Relaxed surfaces of Ca2C3 (Pa-3)

Miller indices refer to the conventional cell with roughly a = 6.9 Å. A slab's termination, or an adsorbate's site, needn't be the most stable one. Unless it was free, the lattice is the bulk crystal's, which may come from another functional.

A (111) slab (36 C and 24 Ca atoms), relaxed in r2SCAN+rVV10:
60
Lattice="9.7547 0 0 4.8774 8.4479 0 0 0 25.6433" pbc="T T F"
C 0 0 7.481
Ca 10.346 2.388 7.704
Ca 6.65 6.742 7.704
Ca 12.269 7.765 7.704
C 8.422 3.621 8.418
C 12.162 5.483 8.418
C 8.679 7.791 8.418
Ca 4.877 2.816 8.634
C 0 0 8.812
C 4.876 0 8.806
C 2.44 4.225 8.806
C 7.317 4.223 8.806
Ca 9.755 5.632 9.08
C 5.962 0.66 9.242
C 2.468 2.954 9.242
C 6.202 4.834 9.242
C 0 0 10.149
Ca 2.464 0.686 10.118
Ca 7.928 1.791 10.118
Ca 4.24 5.971 10.118
Ca 11.554 3.857 11.542
Ca 7.318 4.961 11.542
C 9.755 5.632 11.495
Ca 10.393 8.078 11.542
C 3.531 0.781 12.397
C 7.313 2.668 12.397
C 3.788 4.999 12.397
Ca 0 0 12.591
C 2.439 1.408 12.822
C 7.316 1.408 12.822
C 4.877 5.632 12.822
C 9.755 5.632 12.822
Ca 4.877 2.816 13.053
C 7.319 0.148 13.247
C 1.346 2.035 13.247
C 5.967 6.264 13.247
Ca 9.117 3.186 14.101
C 9.755 5.632 14.148
Ca 12.192 6.302 14.101
Ca 7.956 7.407 14.101
Ca 6.704 1.025 15.525
Ca 2.413 2.13 15.525
C 4.877 2.816 15.494
Ca 5.515 5.293 15.525
C 8.67 2.156 16.401
C 13.308 6.43 16.401
C 7.287 8.31 16.401
Ca 9.755 5.632 16.563
C 4.877 2.816 16.831
C 9.756 2.816 16.837
C 7.315 7.039 16.837
C 12.193 7.041 16.837
Ca 0 0 17.009
C 10.83 3.472 17.226
C 7.347 5.78 17.226
C 11.087 7.643 17.226
Ca 4.287 0.428 17.939
Ca 7.241 3.498 17.939
Ca 3.105 4.522 17.939
C 4.877 2.816 18.162

A (100) slab (24 C and 16 Ca atoms), relaxed in r2SCAN+rVV10 with the first 16 atoms held:
40
Lattice="6.8976 0 0 0 6.8976 0 0 0 27.9091" pbc="T T F"
C 4.216 2.681 11.463
C 6.13 6.13 11.463
C 0 0 12.23
C 3.449 3.449 12.23
C 0.767 0.767 12.998
C 2.681 4.216 12.998
Ca 5.626 2.177 13.501
Ca 4.72 5.626 13.501
Ca 2.177 2.177 14.408
Ca 1.271 5.626 14.408
C 4.216 0.767 14.912
C 6.13 4.216 14.912
C 3.449 0 15.679
C 0 3.449 15.679
C 0.767 2.681 16.446
C 2.681 6.13 16.446
Ca 3.301 2.64 8.265
Ca 0.148 6.089 8.265
C 4.244 0.296 8.677
C 6.103 3.745 8.677
C 0.173 2.858 8.762
C 3.276 6.307 8.762
C 1.071 1.928 9.119
C 2.378 5.377 9.119
Ca 5.747 1.391 10.213
Ca 4.599 4.84 10.213
Ca 2.325 0.678 10.811
Ca 1.124 4.127 10.811
Ca 5.773 0.678 17.098
Ca 4.573 4.127 17.098
Ca 2.299 1.391 17.696
Ca 1.15 4.84 17.696
C 4.52 1.928 18.79
C 5.827 5.377 18.79
C 3.622 2.858 19.147
C 6.724 6.307 19.147
C 0.795 0.296 19.232
C 2.654 3.745 19.232
Ca 6.75 2.64 19.644
Ca 3.596 6.089 19.644

A (221) slab (60 C and 40 Ca atoms), relaxed in r2SCAN+rVV10 with the first 40 atoms held:
100
Lattice="9.7547 0 0 4.8774 14.6321 0 0 0 27.413" pbc="T T F"
C 3.792 2.528 11.47
C 4.877 3.252 11.726
C 9.755 3.252 11.726
C 5.963 3.975 11.982
C 7.316 0.272 12.108
Ca 10.396 11.766 12.15
Ca 7.957 5.305 12.452
C 8.401 13.096 12.62
Ca 4.877 0.599 12.696
C 9.755 9.393 12.746
Ca 2.439 4.237 12.754
C 7.316 13.819 12.876
C 12.193 13.819 12.876
C 9.755 3.613 13.005
Ca 7.316 8.77 12.998
Ca 4.877 12.407 13.056
C 6.231 14.543 13.132
Ca 11.553 7.702 13.3
Ca 9.114 1.24 13.602
C 12.193 12.734 13.643
C 3.792 9.031 13.77
C 4.877 9.755 14.026
C 9.755 9.755 14.026
C 5.963 10.478 14.281
Ca 5.518 3.637 14.449
C 7.316 6.776 14.408
Ca 7.957 11.808 14.751
C 3.524 4.967 14.919
C 4.877 1.264 15.046
Ca 4.877 7.102 14.995
Ca 12.193 10.74 15.053
C 2.439 5.69 15.175
C 7.316 5.69 15.175
Ca 2.439 0.641 15.297
C 9.755 10.117 15.305
Ca 9.755 4.278 15.355
C 11.108 6.414 15.431
Ca 11.553 14.205 15.599
C 7.316 4.605 15.943
Ca 9.114 7.743 15.901
C 2.085 1.946 7.788
Ca 5.557 13.34 7.754
Ca 9.511 2.169 8.125
C 13.353 14.621 8.137
C 4.954 10.949 8.171
C 7.354 0.66 8.348
C 2.341 0.785 8.333
Ca 9.897 13.807 8.384
Ca 12.351 10.356 8.481
C 6.246 1.344 8.62
Ca 6.712 9.361 8.773
Ca 4.165 2.411 8.979
C 7.529 14.281 9.011
C 8.723 10.583 9.151
C 4.945 11.339 9.443
C 9.816 11.272 9.395
C 10.921 11.979 9.679
C 12.219 8.365 9.818
Ca 10.407 5.293 9.993
Ca 12.827 13.385 10.219
C 8.458 6.634 10.34
C 9.704 2.933 10.434
Ca 9.809 8.747 10.428
Ca 7.406 12.348 10.453
C 2.48 7.285 10.563
C 7.355 7.317 10.567
Ca 7.286 2.226 10.721
C 4.941 11.743 10.717
C 6.245 8.028 10.829
Ca 1.763 1.16 10.91
Ca 4.905 5.978 10.895
C 2.488 6.192 11.349
Ca 4.272 9.38 11.324
C 8.696 0.883 16.086
C 4.91 1.627 16.331
C 9.77 1.646 16.35
C 1.076 2.398 16.573
C 7.337 13.366 16.686
Ca 3.149 3.54 16.941
Ca 5.557 10.108 16.856
Ca 7.305 2.541 17.221
C 13.328 11.505 17.217
Ca 4.922 13.58 17.231
C 4.723 7.666 17.294
C 12.224 12.22 17.482
C 7.357 12.303 17.508
C 4.937 1.987 17.614
Ca 12.068 7.338 17.567
Ca 9.748 10.818 17.607
C 11.125 12.911 17.724
Ca 6.683 6.326 17.825
Ca 9.18 14.252 18.102
C 8.58 7.652 18.324
C 7.395 11.265 18.306
C 4.878 8.223 18.526
C 9.709 8.293 18.619
C 10.814 8.985 18.871
Ca 12.829 10.222 19.291
C 5.077 8.858 19.645
Ca 7.426 9.342 19.711

A (110) slab (36 C and 24 Ca atoms), relaxed in r2SCAN+rVV10 with the first 22 atoms held:
60
Lattice="6.8976 0 0 0 9.7547 0 0 0 29.3841" pbc="T T F"
C 2.681 2.439 12.119
C 6.13 4.877 12.387
Ca 5.626 7.316 12.832
C 0 0 13.473
C 6.13 1.085 13.473
Ca 4.72 3.079 13.473
C 0 4.877 13.473
Ca 2.177 6.675 13.473
C 0.767 8.669 13.473
Ca 1.271 2.439 14.113
C 0.767 4.877 14.558
C 4.216 7.316 14.826
Ca 4.72 0 15.271
C 2.681 1.353 15.911
C 3.449 2.439 15.911
C 4.216 3.524 15.911
Ca 5.626 5.518 15.911
C 3.449 7.316 15.911
Ca 1.271 9.114 15.911
Ca 2.177 4.877 16.552
C 2.681 7.316 16.997
C 6.13 0 17.265
C 5.982 0.425 7.788
Ca 5.459 2.742 7.903
C 6.004 6.004 8.603
Ca 4.913 8.122 8.627
C 6.872 0.079 8.678
Ca 1.884 1.816 8.738
C 6.754 4.91 8.662
C 0.568 3.795 8.771
Ca 1.188 7.139 9.261
C 0.84 9.538 9.679
C 4.038 2.53 9.833
Ca 4.708 4.91 10.42
Ca 5.647 0.745 10.92
C 3.369 2.477 10.981
C 2.694 6.301 11.018
C 3.493 7.373 11
C 4.283 8.436 11.006
Ca 1.295 4.276 11.098
Ca 2.189 9.7 11.668
Ca 5.638 2.494 17.716
Ca 4.744 7.918 18.286
C 0.834 3.758 18.378
C 0.044 4.821 18.384
C 6.143 5.892 18.366
C 6.818 9.716 18.403
Ca 2.198 1.694 18.464
Ca 1.26 7.284 18.964
C 0.589 9.663 19.551
C 4.289 2.655 19.705
Ca 4.637 5.055 20.123
Ca 5.333 0.622 20.646
C 4.017 8.398 20.613
C 3.423 2.36 20.707
C 3.305 7.284 20.722
Ca 1.464 4.072 20.757
C 2.556 6.189 20.781
Ca 2.011 9.451 21.481
C 2.533 2.013 21.596
